Relaxed surfaces of Mn5Co2Al3V2 (P-3m1)

Miller indices refer to the conventional cell with roughly a = 4.2 Å, c = 10.2 Å. A slab's termination, or an adsorbate's site, needn't be the most stable one. Unless it was free, the lattice is the bulk crystal's, which may come from another functional.

A (11-20) slab (15 Al, 10 Co, 25 Mn and 10 V atoms, net moment 16.4 μB), relaxed in r2SCAN:
60
Lattice="7.2067 0 0 0 10.2913 0 0 0 22.8815" pbc="T T F"
Mn 3.622 2.52 7.188
Mn 1.166 4.244 7.174
Al 3.603 5.146 7.22
Mn 6.04 6.047 7.174
Mn 3.585 7.771 7.188
Al 1.166 1.562 7.305
V 6.019 3.399 7.325
V 1.188 6.892 7.325
Al 6.04 8.729 7.305
Mn 3.603 0 7.394
Co 6.016 0.865 7.388
Co 1.191 9.426 7.388
V 2.396 3.424 9.324
Al 0 5.146 9.333
V 4.81 6.867 9.324
Mn 0 0 9.396
Co 2.382 0.877 9.395
Al 4.781 1.57 9.38
Mn 7.177 2.577 9.359
Mn 4.804 4.231 9.351
Mn 2.403 6.06 9.351
Mn 0.03 7.714 9.359
Al 2.425 8.721 9.38
Co 4.824 9.414 9.395
Mn 3.603 0 11.441
Co 5.987 0.874 11.441
Al 1.168 1.571 11.441
Mn 3.57 2.568 11.441
V 5.996 3.424 11.441
Mn 1.198 4.22 11.441
Al 3.603 5.146 11.441
Mn 6.009 6.071 11.441
V 1.211 6.868 11.441
Mn 3.637 7.724 11.441
Al 6.039 8.721 11.441
Co 1.219 9.417 11.441
Mn 0 0 13.485
Co 2.382 0.877 13.487
Al 4.781 1.57 13.502
Mn 7.177 2.577 13.523
Mn 4.804 4.231 13.53
Al 0 5.146 13.548
Mn 2.403 6.06 13.53
Mn 0.03 7.714 13.523
Al 2.425 8.721 13.502
Co 4.824 9.414 13.487
V 2.396 3.424 13.558
V 4.81 6.867 13.558
Mn 3.603 0 15.488
Co 6.016 0.865 15.494
Co 1.191 9.426 15.494
Al 1.166 1.562 15.576
V 6.019 3.399 15.557
V 1.188 6.892 15.557
Al 6.04 8.729 15.576
Mn 3.622 2.52 15.694
Mn 1.166 4.244 15.707
Al 3.603 5.146 15.661
Mn 6.04 6.047 15.707
Mn 3.585 7.771 15.694

A (01-14) slab (15 Al, 10 Co, 25 Mn and 10 V atoms, net moment 16.5 μB), relaxed in r2SCAN:
60
Lattice="4.1608 0 0 0 17.7103 0 0 0 23.177" pbc="T T F"
Mn 0 1.55 7.247
V 2.08 3.07 7.337
Mn 0 4.596 7.325
Al 2.08 6.192 7.344
Al 2.08 17.661 7.305
Mn 0 13.232 7.402
V 2.08 14.695 7.377
Mn 0 16.1 7.363
Co 0 7.514 7.531
Mn 2.08 9.013 7.559
Co 0 10.456 7.566
Al 2.08 11.731 7.594
Mn 2.08 1.454 9.425
Al 0 2.996 9.397
Mn 2.08 4.535 9.413
Mn 2.08 16.165 9.427
V 0 17.688 9.352
V 0 6.015 9.506
Al 0 9.031 9.514
Co 2.08 13.286 9.542
Mn 2.08 7.494 9.587
Mn 0 11.85 9.595
Al 0 14.632 9.63
Co 2.08 10.401 9.667
Mn 0 1.436 11.447
V 2.08 2.941 11.482
Co 0 16.25 11.497
Mn 0 4.397 11.561
Al 2.08 5.923 11.588
Mn 0 7.448 11.616
Al 2.08 11.951 11.587
Mn 2.08 14.778 11.588
Al 2.08 17.604 11.59
V 2.08 8.904 11.695
Mn 0 10.409 11.73
Co 0 13.306 11.68
Co 2.08 1.444 13.51
Al 0 14.924 13.547
Mn 2.08 4.351 13.59
Co 2.08 16.269 13.635
Mn 0 17.706 13.582
Al 0 2.815 13.663
V 0 5.83 13.671
Mn 2.08 13.391 13.75
Mn 2.08 7.311 13.764
Al 0 8.849 13.78
Mn 2.08 10.391 13.752
V 0 11.868 13.825
Al 2.08 0.114 15.583
Co 0 1.389 15.611
Mn 2.08 2.832 15.618
Co 0 4.331 15.646
Al 2.08 5.653 15.833
V 2.08 8.775 15.84
Mn 0 13.455 15.814
V 2.08 14.861 15.8
Mn 0 16.324 15.775
Mn 0 7.249 15.852
Mn 0 10.295 15.93
Al 2.08 11.895 15.872

A (10-12) slab (12 Al, 8 Co, 20 Mn and 8 V atoms, net moment 10.3 μB), relaxed in r2SCAN with the first 24 atoms held:
48
Lattice="4.1608 0 0 0 12.5637 0 0 0 25.0174" pbc="T T F"
Al 2.08 10.402 10.232
V 0 0.044 10.31
Al 2.08 2.148 10.317
V 0 4.252 10.324
Mn 0 8.43 10.317
Al 2.08 6.457 10.402
Mn 2.08 0.008 11.751
Mn 0 2.221 11.834
Mn 2.08 4.26 11.796
Co 0 6.338 11.784
Co 2.08 8.455 11.801
Mn 0 10.533 11.789
Al 0 8.335 13.183
Al 0 0.081 13.268
V 2.08 2.185 13.275
Mn 2.08 6.363 13.268
V 2.08 10.541 13.261
Al 0 4.391 13.353
Mn 0 2.193 14.747
Co 2.08 4.271 14.736
Mn 2.08 8.466 14.741
Mn 0 10.505 14.702
Mn 2.08 0.154 14.786
Co 0 6.388 14.752
Al 0 4.219 7.286
V 2.08 2.091 7.394
V 2.08 6.242 7.416
Mn 2.08 10.434 7.401
Al 0 12.463 7.366
Al 0 8.477 7.531
Mn 2.08 0.059 8.8
Mn 0 2.101 8.755
Mn 2.08 4.28 8.832
Mn 0 6.291 8.807
Co 2.08 8.393 8.817
Co 0 10.516 8.818
Al 2.08 6.27 16.136
Mn 0 4.336 16.199
V 0 0.136 16.28
Al 2.08 2.32 16.309
V 0 8.436 16.296
Al 2.08 10.58 16.28
Co 0 2.367 17.625
Co 2.08 4.337 17.598
Mn 2.08 8.419 17.838
Mn 2.08 0.164 17.892
Mn 0 6.271 17.92
Mn 0 10.562 17.88

A (0001) slab (3 Al, 2 Co, 5 Mn and 2 V atoms, net moment 1.7 μB), relaxed in r2SCAN with the first 4 atoms held:
12
Lattice="4.1608 0 0 -2.0804 3.6033 0 0 0 23.851" pbc="T T F"
Al 2.08 1.201 10.414
Mn 0 0 11.414
V 0 2.402 12.265
Mn 2.08 1.201 13.062
Al 0 2.402 7.375
Co 2.08 1.201 7.976
Mn 0 0 8.807
Co 0 2.402 9.761
Al 0 0 13.968
Mn 0 2.402 14.99
V 2.08 1.201 15.542
Mn 0 0 16.631

A (01-13) slab (15 Al, 10 Co, 25 Mn and 10 V atoms, net moment 12.4 μB), relaxed in r2SCAN with the first 22 atoms held:
60
Lattice="4.1608 0 0 -2.0804 14.9253 0 0 0 26.771" pbc="T T F"
Co 0 1.139 11.215
Mn 2.08 2.61 11.412
Co 0 4.081 11.609
Al 2.08 5.43 11.934
Mn 0 6.99 12.037
V 2.08 8.446 12.249
Mn 0 9.866 12.5
Al 2.08 11.377 12.654
Mn 0 12.889 12.809
V 2.08 14.308 13.059
Mn 2.08 0.84 13.271
Al 0 2.399 13.375
Co 2.08 3.749 13.7
Mn 0 5.22 13.897
Co 2.08 6.691 14.093
Al 0 8.04 14.418
Mn 2.08 9.599 14.522
V 0 11.056 14.734
Mn 2.08 12.476 14.984
Al 0 13.987 15.139
Mn 0 0.573 15.293
V 2.08 1.993 15.544
V 2.08 3.267 7.443
Mn 0 4.688 7.603
Al 2.08 6.152 7.625
Mn 0 7.672 7.843
V 2.08 9.13 8.109
Mn 0 10.597 8.275
Al 2.08 12.156 8.438
Co 0 13.451 8.783
Mn 0 0.016 8.946
Co 2.08 1.437 9.212
Al 0 2.759 9.404
Mn 2.08 4.34 9.537
V 0 5.857 9.747
Mn 2.08 7.272 9.997
Al 0 8.782 10.171
Mn 2.08 10.279 10.342
V 0 11.718 10.579
Mn 2.08 13.169 10.809
Al 0 14.702 10.929
Mn 0 3.471 15.769
Al 2.08 5.029 15.861
Co 0 6.364 16.17
Mn 2.08 7.808 16.373
Co 0 9.282 16.524
Al 2.08 10.626 16.881
Mn 0 12.176 16.969
V 2.08 13.632 17.22
Mn 2.08 0.159 17.517
Al 0 1.714 17.657
Mn 2.08 3.207 17.822
V 0 4.629 18.031
Mn 2.08 6.08 18.29
Al 0 7.623 18.344
Co 2.08 8.9 18.577
Mn 0 10.35 18.792
Co 2.08 11.846 19.017
Al 0 13.106 19.349
Mn 2.08 14.714 19.503

A (10-13) slab (15 Al, 10 Co, 25 Mn and 10 V atoms, net moment 13.3 μB), relaxed in r2SCAN with the first 22 atoms held:
60
Lattice="4.1608 0 0 2.0804 14.9253 0 0 0 27.1885" pbc="T T F"
Mn 4.161 5.326 11.415
V 2.08 13.802 11.609
Co 2.08 7.365 11.815
Al 2.08 0.938 12.032
Co 4.161 9.437 12.249
V 4.161 2.999 12.455
Mn 2.08 11.476 12.649
Al 2.08 5.146 12.968
Mn 4.161 13.482 13.014
Mn 4.161 7.096 13.274
Mn 4.161 0.71 13.534
Al 2.08 9.046 13.581
Mn 2.08 2.716 13.899
V 4.161 11.193 14.093
Co 4.161 4.755 14.299
Al 2.08 13.254 14.516
Co 2.08 6.827 14.734
V 2.08 0.39 14.939
Mn 4.161 8.866 15.133
Al 4.161 2.536 15.452
Mn 2.08 10.872 15.499
Mn 2.08 4.486 15.759
Co 4.161 14.853 7.337
Mn 4.161 1.776 7.537
Mn 2.08 3.896 7.924
Al 2.08 10.494 8.09
Mn 4.161 12.303 8.347
Mn 4.161 5.96 8.392
Al 2.08 14.275 8.641
Mn 2.08 7.965 8.796
V 2.08 1.524 9.141
Co 4.161 9.956 9.242
Al 4.161 3.569 9.498
Co 2.08 12.083 9.8
V 2.08 5.635 9.921
Mn 4.161 14.069 10.184
Al 4.161 7.755 10.48
Mn 4.161 1.207 10.567
Mn 2.08 9.673 10.77
Mn 2.08 3.33 11.034
Al 4.161 11.618 11.097
Mn 4.161 12.982 15.99
Al 4.161 6.432 16.063
Mn 4.161 0.112 16.384
V 2.08 8.579 16.567
Co 2.08 2.134 16.804
Al 4.161 10.616 17.038
Co 4.161 4.213 17.233
V 2.08 12.678 17.4
Mn 2.08 6.272 17.634
Al 4.161 14.826 17.931
Mn 4.161 8.236 18.011
Mn 4.161 1.916 18.249
Al 2.08 3.879 18.469
Mn 2.08 10.344 18.598
V 4.161 6.073 19.032
Mn 4.161 12.339 19.078
Co 2.08 14.247 19.233
Al 2.08 7.905 19.589
V 4.161 9.733 19.906

A (11-21) slab (15 Al, 10 Co, 25 Mn and 10 V atoms, net moment 15.3 μB), relaxed in r2SCAN with the first 24 atoms held:
60
Lattice="7.2067 0 0 3.6033 10.4994 0 0 0 24.5575" pbc="T T F"
Mn 3.603 7.159 10.341
Al 6.006 8.139 10.539
Co 8.408 8.821 10.677
Mn 3.603 9.675 10.85
Co 2.402 0.03 11.022
Al 4.804 0.711 11.16
Mn 7.207 1.692 11.358
V 2.402 2.526 11.527
Mn 4.804 3.307 11.685
Al 7.207 4.219 11.869
Mn 2.402 5.131 12.054
V 4.804 5.912 12.211
Mn 7.207 6.747 12.38
Al 9.609 7.727 12.578
Co 4.804 8.408 12.716
Mn 7.207 9.263 12.889
Co 9.609 10.117 13.061
Al 1.201 0.299 13.199
Mn 3.603 1.28 13.397
V 6.006 2.114 13.566
Mn 1.201 2.895 13.724
Al 3.603 3.807 13.908
Mn 6.006 4.719 14.093
V 8.408 5.5 14.251
Mn 6.648 2.11 7.299
V 2.084 3.266 7.543
Mn 4.575 4.115 7.465
Al 7.052 4.949 7.716
Mn 2.312 5.862 7.866
V 4.706 6.704 8.189
Mn 7.123 7.578 8.178
Al 9.605 8.533 8.485
Co 4.764 9.214 8.71
Mn 7.23 10.048 8.863
Co 6.054 0.39 9.037
Al 1.192 1.126 9.144
Mn 3.65 2.071 9.2
V 5.99 2.981 9.513
Mn 8.387 3.746 9.66
Al 3.575 4.622 9.82
Mn 5.972 5.537 10.016
V 8.374 6.33 10.14
Mn 3.632 6.338 14.406
Al 6.041 7.324 14.601
Co 8.451 8.021 14.715
Mn 3.643 8.868 14.86
Co 6.047 9.71 15.017
Al 8.385 10.413 15.231
Mn 7.208 0.872 15.457
V 2.356 1.716 15.605
Mn 4.761 2.528 15.857
Al 7.212 3.414 15.991
Mn 2.459 4.295 16.221
V 4.811 5.157 16.244
Mn 7.217 6.011 16.576
Al 2.477 6.968 16.634
Co 4.833 7.684 16.694
Mn 7.276 8.557 16.858
Co 9.818 9.369 16.959
Al 4.999 10.014 17.136
